Relaxed point defects in AlSb (F-43m)

Each is one defect in a periodic cell, named by the atoms that it adds and removes. Nearby atoms may have rearranged, and its site needn't be the most stable one. Unless it was free, the lattice is the bulk crystal's, which may come from another functional.

One Sb vacancy (Al27Sb26, charge -3), relaxed in r2SCAN+rVV10:
53
Lattice="9.2376 0 -9.2376 0 9.2376 -9.2376 9.2376 9.2376 0" pbc="T T T"
Al 10.87 10.721 -17.007
Sb 13.849 13.955 -16.911
Sb 16.88 16.99 -16.898
Al 9.203 6.22 -15.358
Al 12.207 9.342 -15.356
Al 15.339 12.355 -15.366
Al 6.15 9.296 -15.275
Al 12.219 15.364 -15.298
Sb 10.567 13.652 -14.114
Sb 7.832 10.895 -14
Sb 10.741 7.743 -13.782
Sb 13.828 10.807 -13.802
Sb 16.893 13.902 -13.816
Sb 13.773 16.967 -13.823
Al 6.196 12.226 -12.357
Al 12.211 12.448 -12.392
Al 9.322 15.305 -12.419
Al 9.206 3.122 -12.257
Al 6.082 6.2 -12.265
Al 12.313 6.191 -12.312
Al 9.103 9.296 -12.317
Al 15.405 9.284 -12.305
Al 3.028 9.26 -12.236
Sb 10.743 4.72 -10.757
Sb 13.847 7.747 -10.757
Sb 10.744 10.814 -10.8
Sb 7.681 13.874 -10.815
Sb 10.676 16.947 -10.755
Sb 7.631 7.737 -10.717
Sb 16.892 10.816 -10.73
Sb 4.532 10.864 -10.7
Sb 13.795 13.859 -10.745
Al 6.205 3.221 -9.151
Al 9.113 6.145 -9.159
Al 3.052 6.223 -9.221
Al 15.414 6.196 -9.228
Al 6.067 9.269 -9.188
Al 12.287 9.302 -9.214
Al 9.211 12.347 -9.238
Al 9.229 0.106 -9.129
Al 12.18 3.188 -9.1
Sb 10.755 7.714 -7.692
Sb 7.663 10.813 -7.67
Sb 13.867 10.821 -7.673
Sb 10.743 13.896 -7.668
Sb 4.579 7.719 -7.602
Sb 7.92 4.438 -7.515
Al 6.241 6.081 -6.238
Al 3.071 3.112 -6.13
Al 9.213 9.244 -6.136
Sb 4.649 4.637 -4.598
Sb 7.682 7.679 -4.603
Sb 10.743 10.814 -4.584

One Sb vacancy (Al27Sb26, charge -1), loosely relaxed in r2SCAN+rVV10:
53
Lattice="9.2376 0 -9.2376 0 9.2376 -9.2376 9.2376 9.2376 0" pbc="T T T"
Sb 13.897 13.892 -16.864
Sb 16.919 16.884 -16.923
Al 11.484 9.52 -16.095
Al 9.609 12.201 -15.497
Al 6.197 9.23 -15.385
Al 18.401 15.321 -15.356
Al 15.326 12.216 -15.324
Al 12.344 15.441 -15.343
Sb 10.685 7.804 -13.999
Sb 13.645 10.585 -14.043
Sb 7.779 10.825 -13.92
Sb 16.916 13.744 -13.797
Sb 10.829 13.874 -13.817
Sb 13.915 16.952 -13.803
Al 12.3 6.288 -12.424
Al 12.389 12.247 -12.365
Al 6.179 6.103 -12.281
Al 9.207 9.237 -12.312
Al 15.399 9.337 -12.324
Al 12.31 18.453 -12.297
Al 9.251 3.009 -12.227
Sb 10.793 4.673 -10.798
Sb 13.857 7.736 -10.805
Sb 10.776 10.783 -10.787
Sb 13.929 13.745 -10.759
Sb 7.682 13.853 -10.789
Sb 10.799 16.863 -10.798
Sb 7.681 7.699 -10.75
Sb 4.567 10.809 -10.74
Sb 17.137 10.623 -10.588
Al 12.374 15.336 -9.286
Al 6.294 3.022 -9.206
Al 12.32 3.196 -9.153
Al 9.243 6.169 -9.214
Al 6.123 9.24 -9.223
Al 12.325 9.257 -9.234
Al 9.236 12.317 -9.241
Al 0.382 9.128 -8.876
Sb 10.8 7.711 -7.684
Sb 4.44 7.828 -7.727
Sb 7.688 10.783 -7.696
Sb 13.887 10.777 -7.687
Sb 10.769 13.866 -7.705
Sb 7.804 4.576 -7.628
Al 6.108 6.247 -6.212
Al 9.241 9.246 -6.158
Al 12.313 12.318 -6.176
Sb 4.597 4.67 -4.663
Sb 7.676 7.726 -4.625
Sb 10.793 10.776 -4.61
Al 6.145 3.124 -3.127
Al 9.211 6.163 -3.098
Al 6.144 6.175 -0.03

One Sb vacancy (Al27Sb26, charge -2, atomic moments summing to 0.4 μB), loosely relaxed in r2SCAN+rVV10:
53
Lattice="9.2376 0 -9.2376 0 9.2376 -9.2376 9.2376 9.2376 0" pbc="T T T"
Al 10.877 10.661 -17.04
Sb 13.844 13.924 -16.895
Sb 16.889 16.993 -16.905
Al 9.205 6.221 -15.366
Al 15.36 12.345 -15.362
Al 12.265 9.351 -15.334
Al 12.228 15.37 -15.312
Sb 10.593 13.66 -14.069
Sb 7.756 10.863 -13.92
Sb 10.743 7.75 -13.803
Sb 13.848 10.821 -13.785
Sb 16.903 13.903 -13.825
Sb 13.789 16.959 -13.822
Al 12.234 12.442 -12.355
Al 9.296 15.313 -12.407
Al 9.203 3.112 -12.278
Al 6.102 6.198 -12.275
Al 12.3 6.209 -12.3
Al 9.162 9.295 -12.29
Al 15.394 9.266 -12.3
Sb 10.736 4.69 -10.759
Sb 10.754 10.827 -10.768
Sb 16.874 10.824 -10.757
Sb 7.674 13.894 -10.775
Sb 10.688 16.945 -10.766
Sb 7.645 7.726 -10.726
Sb 13.834 7.745 -10.747
Sb 4.552 10.819 -10.72
Sb 13.8 13.896 -10.741
Al 9.198 0.101 -9.194
Al 6.174 3.205 -9.173
Al 12.243 3.172 -9.159
Al 9.15 6.15 -9.165
Al 3.043 6.229 -9.213
Al 15.389 6.207 -9.215
Al 6.096 9.26 -9.189
Al 12.288 9.297 -9.208
Al 9.205 12.351 -9.221
Sb 10.758 7.718 -7.683
Sb 7.668 10.806 -7.668
Sb 13.842 10.831 -7.676
Sb 10.74 13.902 -7.669
Sb 4.584 7.72 -7.617
Sb 7.876 4.447 -7.544
Al 6.228 6.092 -6.21
Al 6.128 0.056 -6.087
Al 3.054 3.116 -6.131
Al 9.211 9.244 -6.135
Sb 4.608 4.657 -4.597
Sb 7.678 7.69 -4.6
Sb 10.74 10.809 -4.592
Al 6.165 3.074 -3.09
Al 3.024 0.017 -3.026

One Sb vacancy (Al27Sb26, charge -4, atomic moments summing to 0.3 μB), loosely relaxed in r2SCAN+rVV10:
53
Lattice="9.2376 0 -9.2376 0 9.2376 -9.2376 9.2376 9.2376 0" pbc="T T T"
Al 15.456 15.463 -18.459
Al 12.109 12.304 -18.276
Al 9.45 9.54 -18.152
Sb 13.866 13.916 -16.98
Sb 16.943 17.041 -16.91
Al 10.49 11.317 -16.573
Al 12.023 9.5 -15.566
Al 9.195 6.217 -15.358
Al 15.325 12.332 -15.383
Al 6.157 9.266 -15.269
Al 12.248 15.295 -15.338
Sb 10.577 13.59 -14.145
Sb 13.801 10.741 -13.874
Sb 7.75 10.887 -13.915
Sb 10.751 7.785 -13.848
Sb 16.9 13.863 -13.833
Sb 13.77 16.918 -13.836
Al 12.304 6.22 -12.353
Al 12.246 12.391 -12.423
Al 9.375 15.313 -12.413
Al 9.212 3.102 -12.25
Al 9.105 9.268 -12.324
Al 15.43 9.305 -12.325
Al 6.143 12.247 -12.303
Al 15.333 15.399 -12.277
Al 3.033 9.224 -12.236
Sb 10.799 4.684 -10.779
Sb 13.869 7.745 -10.78
Sb 10.751 10.793 -10.806
Sb 13.8 13.826 -10.755
Sb 7.7 13.888 -10.819
Sb 7.651 7.69 -10.718
Sb 4.51 10.838 -10.681
Sb 16.961 10.76 -10.697
Sb 10.661 16.995 -10.702
Al 6.229 3.169 -9.182
Al 9.152 6.084 -9.184
Al 3.065 6.226 -9.245
Al 6.069 9.234 -9.204
Al 12.298 9.274 -9.223
Al 9.218 12.338 -9.247
Sb 10.768 7.675 -7.7
Sb 7.671 10.789 -7.687
Sb 13.876 10.796 -7.676
Sb 10.75 13.895 -7.679
Sb 4.537 7.752 -7.606
Sb 7.918 4.408 -7.525
Al 6.23 6.102 -6.269
Al 3.078 3.102 -6.143
Al 9.225 9.222 -6.148
Sb 4.647 4.65 -4.617
Sb 7.699 7.662 -4.608
Sb 10.757 10.795 -4.593

One Al vacancy (Al26Sb27, charge -3), relaxed in r2SCAN+rVV10:
53
Lattice="9.2376 0 -9.2376 0 9.2376 -9.2376 9.2376 9.2376 0" pbc="T T T"
Al 12.222 12.223 -18.402
Al 15.446 15.46 -18.361
Sb 10.529 10.568 -17.192
Sb 17.057 17.098 -17.055
Sb 13.831 13.824 -16.971
Al 12.208 9.351 -15.508
Al 9.318 12.223 -15.495
Al 18.362 15.454 -15.451
Al 15.363 12.316 -15.376
Al 12.32 15.354 -15.39
Al 15.435 18.39 -15.437
Sb 10.767 7.707 -13.906
Sb 13.847 10.718 -13.865
Sb 7.685 10.791 -13.885
Sb 10.74 13.824 -13.878
Sb 13.854 16.923 -13.86
Sb 16.959 13.824 -13.846
Al 12.31 6.205 -12.309
Al 9.23 9.238 -12.346
Al 6.181 12.341 -12.3
Al 12.336 12.315 -12.348
Al 15.387 15.356 -12.327
Al 9.356 15.463 -12.258
Al 12.282 18.39 -12.276
Al 15.491 9.361 -12.217
Al 18.395 12.235 -12.232
Sb 10.79 4.601 -10.794
Sb 7.694 7.687 -10.784
Sb 13.9 7.714 -10.767
Sb 4.598 10.791 -10.792
Sb 10.774 10.783 -10.783
Sb 13.87 13.823 -10.755
Sb 7.708 13.921 -10.767
Sb 10.668 17.098 -10.649
Sb 17.161 10.597 -10.546
Al 15.478 12.235 -9.313
Al 12.271 15.452 -9.347
Al 9.236 6.123 -9.239
Al 6.135 9.238 -9.245
Al 12.337 9.242 -9.232
Al 9.236 12.347 -9.237
Sb 7.683 4.601 -7.684
Sb 4.578 7.707 -7.706
Sb 10.776 7.689 -7.696
Sb 7.694 10.783 -7.697
Sb 13.879 10.79 -7.684
Sb 10.771 13.913 -7.705
Al 6.172 6.205 -6.159
Al 12.303 12.338 -6.169
Al 9.243 9.242 -6.132
Sb 4.622 4.647 -4.616
Sb 7.71 7.715 -4.566
Sb 10.79 10.79 -4.59

One Al vacancy (Al26Sb27, charge -2, atomic moments summing to 0.5 μB), relaxed in r2SCAN+rVV10:
53
Lattice="9.2376 0 -9.2376 0 9.2376 -9.2376 9.2376 9.2376 0" pbc="T T T"
Al 12.209 12.232 -18.389
Al 15.412 15.429 -18.421
Sb 10.525 10.545 -17.189
Sb 13.824 13.831 -16.957
Sb 17.018 17.005 -17.015
Al 12.215 9.359 -15.5
Al 9.329 12.233 -15.505
Al 15.363 12.32 -15.376
Al 12.312 15.384 -15.4
Al 18.421 15.427 -15.411
Al 15.44 18.471 -15.439
Sb 10.786 7.716 -13.891
Sb 13.848 10.727 -13.864
Sb 7.712 10.804 -13.879
Sb 10.757 13.831 -13.887
Sb 13.849 16.952 -13.863
Sb 16.942 13.834 -13.839
Al 12.308 6.192 -12.305
Al 3.039 9.236 -12.271
Al 9.239 9.239 -12.338
Al 12.337 12.32 -12.349
Al 9.296 15.429 -12.299
Al 15.387 15.387 -12.325
Al 15.486 9.365 -12.225
Al 18.38 12.247 -12.222
Sb 10.783 4.595 -10.787
Sb 7.702 7.695 -10.781
Sb 13.889 7.72 -10.783
Sb 4.602 10.804 -10.763
Sb 10.78 10.789 -10.785
Sb 13.874 13.833 -10.769
Sb 7.701 13.888 -10.775
Sb 10.702 17.005 -10.692
Sb 17.164 10.573 -10.547
Al 15.49 12.246 -9.328
Al 12.304 15.427 -9.285
Al 9.236 6.127 -9.24
Al 6.144 9.236 -9.239
Al 12.333 9.243 -9.238
Al 9.24 12.336 -9.235
Sb 7.69 4.595 -7.691
Sb 4.591 7.717 -7.688
Sb 10.766 7.704 -7.706
Sb 7.691 10.788 -7.693
Sb 13.877 10.804 -7.71
Sb 10.781 13.884 -7.692
Al 3.08 3.092 -6.156
Al 6.174 6.191 -6.164
Al 9.236 9.243 -6.138
Sb 4.623 4.645 -4.615
Sb 7.693 7.72 -4.582
Sb 10.765 10.805 -4.595
Al 6.168 3.094 -3.073

One interstitial Sb atom (Al27Sb28, charge +1), relaxed in r2SCAN+rVV10:
55
Lattice="9.2376 0 -9.2376 0 9.2376 -9.2376 9.2376 9.2376 0" pbc="T T T"
Al 15.325 15.311 -18.423
Sb 16.802 16.736 -16.812
Sb 13.878 13.872 -16.738
Sb 10.245 10.531 -16.57
Al 12.253 9.244 -15.371
Al 9.228 6.08 -15.295
Al 6.148 9.2 -15.34
Al 15.442 12.273 -15.291
Sb 7.815 10.714 -13.894
Sb 10.801 7.632 -13.805
Sb 13.78 10.785 -13.844
Sb 10.749 13.918 -13.774
Sb 13.86 16.932 -13.769
Sb 16.96 13.792 -13.717
Al 6.405 12.389 -12.477
Al 6.162 6.134 -12.258
Al 9.297 9.205 -12.272
Al 15.268 9.193 -12.317
Al 12.282 12.329 -12.278
Al 9.226 2.966 -12.165
Al 3.097 9.274 -12.237
Sb 4.995 10.772 -11.025
Sb 10.795 4.702 -10.753
Sb 7.744 7.668 -10.753
Sb 13.821 7.649 -10.712
Sb 16.758 10.701 -10.731
Sb 10.78 10.779 -10.731
Sb 7.719 13.887 -10.725
Sb 13.81 13.873 -10.74
Sb 10.752 16.97 -10.671
Al 3.773 12.598 -9.547
Al 3.054 6.155 -9.176
Al 6.242 9.249 -9.226
Al 12.297 9.224 -9.195
Al 9.254 12.328 -9.199
Al 15.298 12.294 -9.201
Al 9.242 6.175 -9.144
Al 18.168 9.061 -9.142
Sb 7.602 4.662 -7.724
Sb 4.567 7.806 -7.737
Sb 7.72 10.797 -7.655
Sb 10.763 7.721 -7.628
Sb 13.838 10.734 -7.637
Sb 10.781 13.846 -7.634
Al 6.108 6.254 -6.2
Al 3.076 3.052 -6.12
Al 9.121 3.273 -6.076
Al 12.274 6.208 -6.068
Al 9.223 9.255 -6.094
Sb 4.687 4.603 -4.67
Sb 7.648 7.721 -4.594
Sb 10.78 10.775 -4.559
Al 3.185 6.117 -3.116
Al 9.202 6.232 -3.022
Sb 1.793 1.833 -0.716

One interstitial Sb atom (Al27Sb28, charge -1), relaxed in r2SCAN+rVV10:
55
Lattice="9.2376 0 -9.2376 0 9.2376 -9.2376 9.2376 9.2376 0" pbc="T T T"
Sb 10.864 10.819 -16.941
Sb 13.901 13.872 -16.938
Sb 16.886 16.939 -16.89
Al 9.269 12.269 -15.434
Al 12.334 15.36 -15.365
Sb 13.968 16.954 -13.97
Sb 10.795 7.669 -13.911
Sb 13.885 10.744 -13.885
Sb 7.732 10.763 -13.878
Sb 10.757 13.762 -13.896
Sb 16.95 13.873 -13.904
Al 9.254 3.138 -12.354
Al 9.259 9.198 -12.352
Al 6.171 12.27 -12.343
Al 12.346 12.276 -12.341
Al 9.311 15.39 -12.293
Al 15.377 15.364 -12.342
Sb 11.821 16.416 -11.822
Sb 16.939 10.82 -10.867
Sb 7.702 13.765 -10.855
Sb 10.804 4.648 -10.801
Sb 7.702 7.672 -10.814
Sb 13.906 7.668 -10.795
Sb 10.806 10.721 -10.805
Sb 13.909 13.769 -10.762
Sb 4.672 10.826 -10.739
Sb 9.804 16.414 -9.791
Al 6.179 9.206 -9.255
Al 12.351 9.197 -9.256
Al 9.264 12.279 -9.269
Al 15.439 12.272 -9.271
Al 6.23 15.352 -9.274
Al 12.311 15.392 -9.314
Al 12.355 3.139 -9.249
Al 9.247 6.159 -9.245
Al 9.127 0.259 -9.13
Sb 7.725 4.582 -7.721
Sb 4.626 7.657 -7.748
Sb 10.814 7.671 -7.697
Sb 7.726 10.748 -7.722
Sb 13.879 10.767 -7.736
Sb 10.856 13.769 -7.717
Al 6.193 0.05 -6.199
Al 6.187 6.129 -6.183
Al 3.115 9.203 -6.196
Al 9.258 9.205 -6.173
Al 6.187 12.291 -6.183
Al 12.338 12.267 -6.178
Al 9.278 15.356 -6.241
Sb 4.645 4.58 -4.651
Sb 10.746 10.821 -4.664
Sb 7.752 7.655 -4.62
Al 3.255 0.262 -3.241
Al 3.122 6.155 -3.125
Al 6.195 9.199 -3.114

One interstitial Sb atom (Al27Sb28, charge -3), relaxed in r2SCAN+rVV10:
55
Lattice="9.2376 0 -9.2376 0 9.2376 -9.2376 9.2376 9.2376 0" pbc="T T T"
Sb 13.926 13.884 -17.129
Sb 10.807 10.807 -16.908
Sb 16.94 16.959 -16.943
Al 12.405 15.347 -15.32
Sb 10.757 7.712 -13.854
Sb 7.715 10.797 -13.853
Sb 13.832 13.707 -13.874
Sb 17.111 13.876 -13.924
Sb 13.853 17.158 -13.862
Sb 13.869 10.473 -13.839
Sb 10.592 13.899 -13.777
Al 15.285 15.325 -12.415
Al 12.306 6.182 -12.301
Al 9.206 9.209 -12.3
Al 12.333 12.26 -12.323
Sb 10.764 4.622 -10.766
Sb 7.633 7.629 -10.845
Sb 10.754 10.742 -10.763
Sb 4.631 10.792 -10.765
Sb 16.919 10.796 -10.794
Sb 7.716 13.85 -10.758
Sb 10.769 16.961 -10.778
Sb 13.85 7.716 -10.747
Sb 13.797 13.868 -10.584
Al 6.185 9.211 -9.266
Al 9.246 0.045 -9.232
Al 6.146 3.09 -9.208
Al 3.047 6.166 -9.179
Al 9.233 6.202 -9.244
Al 12.296 9.218 -9.211
Al 9.238 12.304 -9.238
Sb 7.716 4.621 -7.71
Sb 10.825 7.645 -7.65
Sb 4.622 7.711 -7.725
Sb 7.718 10.744 -7.714
Sb 13.846 10.796 -7.706
Sb 10.765 13.852 -7.715
Al 6.171 0.075 -6.172
Al 3.082 3.11 -6.158
Al 0.065 6.165 -6.189
Al 6.175 6.181 -6.173
Al 3.066 9.17 -6.174
Al 9.271 9.219 -6.175
Al 9.227 3.107 -6.134
Al 6.138 12.254 -6.142
Sb 4.627 4.653 -4.614
Sb 7.721 7.722 -4.629
Sb 10.77 10.804 -4.626
Al 3.067 0.077 -3.071
Al 0.019 3.098 -3.098
Al 6.167 3.1 -3.075
Al 9.155 6.175 -3.051
Al 6.185 9.154 -3.051
Al 6.189 6.167 -0.073
Al 3.099 3.099 -0.025

One interstitial Sb atom (Al27Sb28, charge -2, atomic moments summing to 0.4 μB), relaxed in r2SCAN+rVV10:
55
Lattice="9.2376 0 -9.2376 0 9.2376 -9.2376 9.2376 9.2376 0" pbc="T T T"
Sb 13.914 13.88 -17.092
Sb 10.807 10.793 -16.909
Sb 16.936 16.965 -16.937
Al 9.244 12.335 -15.376
Al 12.406 15.414 -15.331
Sb 13.83 13.783 -13.879
Sb 17.054 13.868 -13.911
Sb 13.852 17.214 -13.864
Sb 10.748 7.689 -13.848
Sb 13.869 10.482 -13.842
Sb 7.725 10.807 -13.847
Sb 10.648 13.889 -13.792
Al 15.281 15.39 -12.409
Al 12.304 6.164 -12.3
Al 9.208 9.212 -12.303
Al 12.344 12.209 -12.322
Sb 10.761 4.612 -10.767
Sb 7.647 7.643 -10.83
Sb 10.748 10.74 -10.754
Sb 4.634 10.802 -10.758
Sb 16.918 10.783 -10.794
Sb 7.714 13.858 -10.764
Sb 10.78 16.964 -10.776
Sb 13.842 7.694 -10.743
Sb 13.807 13.863 -10.629
Al 6.177 9.214 -9.267
Al 9.246 0.034 -9.231
Al 6.155 3.086 -9.22
Al 3.047 6.162 -9.194
Al 9.232 6.187 -9.245
Al 12.302 9.222 -9.212
Al 9.238 12.308 -9.236
Sb 7.718 4.614 -7.705
Sb 4.632 7.692 -7.727
Sb 10.806 7.66 -7.667
Sb 7.723 10.741 -7.725
Sb 13.844 10.808 -7.717
Sb 10.764 13.861 -7.707
Al 6.181 0.106 -6.181
Al 3.079 3.105 -6.16
Al 0.034 6.16 -6.189
Al 6.177 6.165 -6.171
Al 3.059 9.142 -6.179
Al 9.264 9.222 -6.169
Al 6.133 12.208 -6.149
Sb 4.625 4.644 -4.615
Sb 7.733 7.693 -4.63
Sb 10.757 10.813 -4.63
Al 3.056 0.105 -3.062
Al 0.001 3.091 -3.093
Al 6.168 3.098 -3.073
Al 9.193 6.168 -3.041
Al 6.193 9.127 -3.046
Al 6.197 6.167 -0.051
Al 3.092 3.09 -0.014

Sb in place of one Al atom (Al63Sb65, charge +2), relaxed in r2SCAN+rVV10:
128
Lattice="-12.3167 0 12.3167 0 12.3167 12.3167 -12.3167 12.3167 0" pbc="T T T"
Al -3.13 3.13 0.043
Al -6.167 6.162 0.011
Al -9.198 9.196 0.065
Al -3.115 0.048 3.116
Al -6.166 3.078 3.086
Al -0.047 3.131 3.133
Al -9.223 6.133 3.093
Al -3.089 6.155 3.088
Al -12.248 9.196 3.122
Al -6.146 9.212 3.092
Al -9.179 12.254 3.141
Sb -4.619 4.606 4.618
Sb -7.695 7.683 4.622
Sb -13.851 13.852 4.641
Sb -10.768 10.773 4.656
Al -12.303 6.162 6.149
Al -3.097 9.212 6.14
Al -6.159 0.005 6.158
Al -3.09 3.078 6.169
Al -6.159 6.14 6.157
Al -0.014 6.162 6.166
Al -15.39 9.248 6.167
Al -9.222 9.211 6.175
Al -12.312 12.318 6.186
Al -6.16 12.295 6.158
Al -9.24 15.4 6.179
Sb -7.7 4.606 7.697
Sb -10.779 7.691 7.705
Sb -4.624 7.684 7.692
Sb -13.854 10.778 7.708
Sb -7.702 10.773 7.703
Sb -16.935 13.847 7.703
Sb -10.772 13.859 7.709
Sb -13.854 16.925 7.698
Al -9.201 0.047 9.201
Al -12.269 3.132 9.183
Al -6.152 3.079 9.231
Al -3.095 6.134 9.222
Al -15.397 6.176 9.235
Al -9.228 6.155 9.229
Al -18.467 9.248 9.242
Al -12.312 9.237 9.24
Al -6.173 9.212 9.223
Al -0.066 9.195 9.195
Al -15.393 12.316 9.243
Al -9.243 12.307 9.242
Al -3.139 12.253 9.176
Al -12.321 15.388 9.243
Al -6.177 15.398 9.238
Al -9.246 18.468 9.246
Sb -10.781 4.637 10.783
Sb -13.859 7.706 10.774
Sb -7.704 7.691 10.779
Sb -16.928 10.776 10.781
Sb -10.781 10.774 10.779
Sb -4.65 10.772 10.77
Sb -13.856 13.85 10.779
Sb -19.996 13.853 10.785
Sb -7.707 13.857 10.771
Sb -16.936 16.925 10.781
Sb -10.777 16.925 10.776
Sb -13.861 19.98 10.772
Sb -12.318 0.04 12.316
Al -9.187 3.129 12.275
Al -12.316 6.185 12.317
Al -6.151 6.162 12.306
Al -15.395 9.236 12.321
Al -9.241 9.236 12.31
Al -3.119 9.195 12.254
Al -18.45 12.317 12.322
Al -12.318 12.311 12.316
Al -6.184 12.316 12.312
Al -15.392 15.389 12.313
Al -9.243 15.387 12.319
Al -12.317 18.448 12.317
Sb -4.638 13.852 13.848
Sb -13.852 4.637 13.851
Sb -16.93 7.69 13.854
Sb -10.774 7.707 13.859
Sb -19.984 10.773 13.864
Sb -13.858 10.775 13.851
Sb -7.707 10.774 13.851
Sb -10.78 13.849 13.852
Sb -16.927 13.859 13.862
Sb -13.857 16.925 13.857
Sb -7.698 16.924 13.851
Sb -20 16.952 13.875
Sb -16.934 20.018 13.868
Sb -10.773 19.98 13.861
Sb -13.939 22.993 13.944
Sb -22.971 13.962 13.984
Al -9.236 6.176 15.398
Al -12.324 9.238 15.391
Al -6.167 9.246 15.39
Al -15.393 12.308 15.391
Al -9.242 12.314 15.389
Al -18.456 15.4 15.395
Al -12.314 15.387 15.389
Al -15.387 18.468 15.388
Sb -13.855 7.692 16.928
Sb -16.935 10.774 16.929
Sb -10.782 10.775 16.925
Sb -7.7 13.846 16.93
Sb -20.002 13.882 16.95
Sb -13.862 13.857 16.925
Sb -10.781 16.923 16.934
Sb -16.935 16.951 16.936
Sb -20.011 20.025 16.939
Sb -13.867 20.02 16.934
Sb -16.938 23.086 16.938
Sb -23.076 16.953 16.952
Al -12.321 12.316 18.448
Al -9.244 9.246 18.465
Al -15.394 15.398 18.455
Al -9.228 15.394 18.464
Al -18.475 18.485 18.476
Sb -13.865 10.772 19.979
Sb -16.95 13.881 19.999
Sb -10.783 13.852 19.993
Sb -20.015 16.952 20.015
Sb -13.875 16.953 19.997
Sb -23.083 20.018 20.016
Sb -16.938 20.027 20.011
Sb -20.014 23.086 20.011
Sb -13.981 13.965 22.964
Sb -23.01 22.994 23.009
Sb -16.952 16.952 23.074
Sb -20.017 20.02 23.082

One interstitial Al atom (Al65Sb64, charge +3), relaxed in r2SCAN+rVV10:
129
Lattice="-12.3167 0 12.3167 0 12.3167 12.3167 -12.3167 12.3167 0" pbc="T T T"
Al -3.082 3.067 0.021
Al -0.116 0.109 0.114
Al -6.044 6.039 0.125
Al -9.232 9.241 0.111
Al -3.089 0.002 3.088
Al -6.145 3.065 3.091
Al -0.023 3.068 3.08
Al -3.082 6.126 3.083
Al -9.231 6.166 3.11
Al -12.31 9.244 3.107
Al -6.161 9.235 3.114
Al -9.238 12.314 3.11
Sb -4.63 4.615 4.631
Sb -7.698 7.703 4.636
Sb -10.773 10.779 4.633
Sb -13.86 13.843 4.626
Al -0.124 6.04 6.043
Al -6.075 0.09 6.071
Al -3.09 3.063 6.147
Al -9.238 3.107 6.165
Al -12.313 6.169 6.167
Al -6.162 6.158 6.167
Al -15.375 9.242 6.168
Al -9.237 9.241 6.174
Al -3.109 9.235 6.163
Al -12.316 12.313 6.165
Al -6.165 12.316 6.166
Al -9.245 15.373 6.165
Sb -7.701 4.627 7.705
Sb -10.777 7.704 7.704
Sb -4.629 7.701 7.702
Sb -13.85 10.778 7.705
Sb -7.697 10.782 7.704
Sb -10.777 13.849 7.702
Sb -16.934 13.858 7.733
Sb -13.875 16.917 7.725
Al -9.244 0.111 9.245
Al -12.316 3.108 9.243
Al -6.161 3.105 9.241
Al -15.372 6.163 9.247
Al -9.238 6.169 9.24
Al -3.103 6.164 9.234
Al -18.369 9.234 9.248
Al -12.309 9.241 9.241
Al -6.168 9.239 9.24
Al -0.106 9.241 9.232
Al -15.372 12.314 9.242
Al -9.238 12.312 9.238
Al -3.108 12.314 9.236
Al -12.313 15.372 9.236
Al -6.165 15.372 9.243
Al -9.237 18.37 9.237
Sb -10.776 4.63 10.778
Sb -13.847 7.702 10.779
Sb -7.701 7.704 10.777
Sb -16.919 10.799 10.809
Sb -10.777 10.784 10.776
Sb -4.63 10.78 10.774
Sb -7.701 13.849 10.777
Sb -19.994 13.876 10.806
Sb -13.858 13.863 10.788
Sb -16.935 16.942 10.786
Sb -10.799 16.921 10.799
Sb -13.87 19.997 10.795
Al -9.243 3.106 12.317
Al -12.317 6.159 12.315
Al -6.165 6.166 12.312
Al -15.369 9.233 12.318
Al -9.241 9.241 12.307
Al -3.102 9.243 12.309
Al -18.459 12.335 12.337
Al -12.313 12.317 12.312
Al -6.164 12.313 12.316
Al -15.393 15.406 12.319
Al -9.235 15.372 12.313
Al -12.326 18.469 12.331
Sb -13.853 4.617 13.849
Sb -10.78 7.701 13.845
Sb -7.704 10.776 13.848
Sb -16.923 7.727 13.876
Sb -19.987 10.801 13.881
Sb -13.859 10.792 13.857
Sb -4.627 13.844 13.859
Sb -23.065 13.864 13.87
Sb -16.927 13.875 13.866
Sb -10.788 13.863 13.856
Sb -20.008 16.94 13.858
Sb -13.862 16.944 13.866
Sb -7.727 16.918 13.878
Sb -16.938 20.016 13.851
Sb -10.792 19.998 13.878
Sb -13.871 23.066 13.872
Al -9.247 6.161 15.369
Al -12.318 9.234 15.367
Al -6.165 9.239 15.372
Al -15.395 12.325 15.397
Al -9.241 12.313 15.368
Al -18.475 15.405 15.4
Al -12.315 15.406 15.396
Al -15.394 18.492 15.395
Sb -13.875 7.728 16.921
Sb -16.934 10.793 16.938
Sb -10.808 10.8 16.915
Sb -20.006 13.864 16.939
Sb -13.865 13.877 16.928
Sb -7.737 13.861 16.931
Sb -23.074 16.921 16.923
Sb -16.925 16.943 16.926
Sb -10.785 16.944 16.939
Sb -20.001 19.992 16.916
Sb -13.854 20.017 16.942
Sb -16.937 23.063 16.935
Al -9.248 9.233 18.365
Al -12.334 12.337 18.457
Al -15.398 15.406 18.476
Al -18.463 18.465 18.462
Sb -13.876 10.803 19.987
Sb -16.937 13.864 20.005
Sb -10.805 13.877 19.994
Sb -19.993 16.92 19.993
Sb -13.858 16.943 20.01
Sb -23.126 19.981 19.983
Sb -16.92 19.992 20
Sb -20.001 23.109 20.001
Al -21.572 21.542 21.569
Sb -13.87 13.866 23.063
Sb -16.925 16.921 23.073
Sb -19.985 19.982 23.129
Sb -23.122 23.122 23.126
